Relaxed surfaces of Ag6YF12 (R-3)

Miller indices refer to the conventional cell with roughly a = 10.7 Å, c = 9.5 Å. A slab's termination, or an adsorbate's site, needn't be the most stable one. Unless it was free, the lattice is the bulk crystal's, which may come from another functional.

A (40-41) slab (30 Ag, 60 F and 5 Y atoms, net moment 15 μB), relaxed in r2SCAN with the first 41 atoms held:
95
Lattice="10.34 0 0 5.17 12.8844 0 0 0 27.8731" pbc="T T F"
F 8.542 4.607 11.74
Y 10.34 5.814 11.759
F 12.138 7.021 11.778
F 4.529 10.297 12.006
Ag 7.94 2.5 12.196
F 9.113 11.773 12.335
Ag 11.243 12.245 12.54
F 2.294 2.2 12.714
F 4.103 5.447 12.825
F 6.327 8.089 12.837
Ag 8.843 9.491 12.844
Ag 6.667 5.877 12.852
F 9.183 7.279 12.858
F 11.407 9.921 12.87
F 8.046 0.284 12.981
Ag 4.267 3.123 13.155
F 6.397 3.595 13.361
Ag 7.57 12.869 13.499
F 10.981 5.071 13.69
F 3.372 8.347 13.918
Y 5.17 9.554 13.937
F 6.968 10.761 13.955
F 4.529 1.152 14.183
Ag 2.77 6.239 14.374
F 9.113 2.628 14.512
Ag 11.243 3.1 14.718
F 7.464 5.94 14.892
Ag 8.843 0.347 15.022
F 1.067 0.776 15.048
F 9.273 9.187 15.003
Ag 11.837 9.616 15.029
F 14.353 11.018 15.036
F 11.497 11.829 15.015
F 2.876 4.024 15.159
Ag 9.437 6.863 15.333
F 11.567 7.335 15.538
Ag 7.57 3.724 15.677
F 5.811 8.811 15.868
Y 5.17 0.409 16.114
F 6.968 1.617 16.133
F 8.542 12.086 16.096
F 5.332 3.966 8.282
F 9.102 10.63 8.473
F 6.006 0.414 8.573
F 7.227 7.363 8.706
Ag 9.051 8.465 9.13
Ag 7.233 5.219 9.188
Ag 11.068 11.311 9.265
F 3.344 1.02 9.396
Y 5.253 2.237 9.502
F 10.944 9.277 9.849
F 7.218 3.127 9.909
F 9.453 6.456 9.86
Ag 8.079 11.84 9.985
F 3.8 7.983 10.204
Ag 5.96 8.45 10.406
Ag 3.567 5.697 10.532
Ag 1.516 2.272 10.579
F 11.651 4.521 10.596
F 12.778 11.479 10.56
F 3.865 3.431 10.697
F 7.694 9.84 10.799
F 5.859 5.957 10.875
F 9.679 1.811 11.134
F 6.532 12.798 11.123
Ag 14.7 12.418 11.181
Ag 12.786 9.122 11.404
F 5.762 1.343 11.453
F 9.748 4.88 16.42
Ag 7.893 9.986 16.469
F 5.831 4.413 16.739
F 3.808 6.31 16.75
Ag 5.98 6.69 16.692
F 9.651 0.266 16.998
F 12.986 9.268 17.074
F 1.305 2.793 17.176
Ag 1.603 0.527 17.341
F 3.859 1.703 17.277
Ag 3.654 3.951 17.294
F 7.902 7.629 17.313
Ag 4.38 10.658 17.467
F 6.54 11.125 17.669
Ag 12.601 7.268 17.888
F 8.292 3.096 17.964
F 9.736 9.831 18.024
F 11.227 12.652 18.014
Y 10.257 3.986 18.371
F 12.166 5.203 18.477
Ag 9.611 7.797 18.608
Ag 8.277 1.004 18.685
Ag 11.629 10.643 18.743
F 13.453 11.745 19.167
F 9.504 5.81 19.3
F 11.578 8.478 19.4
F 10.178 2.258 19.591
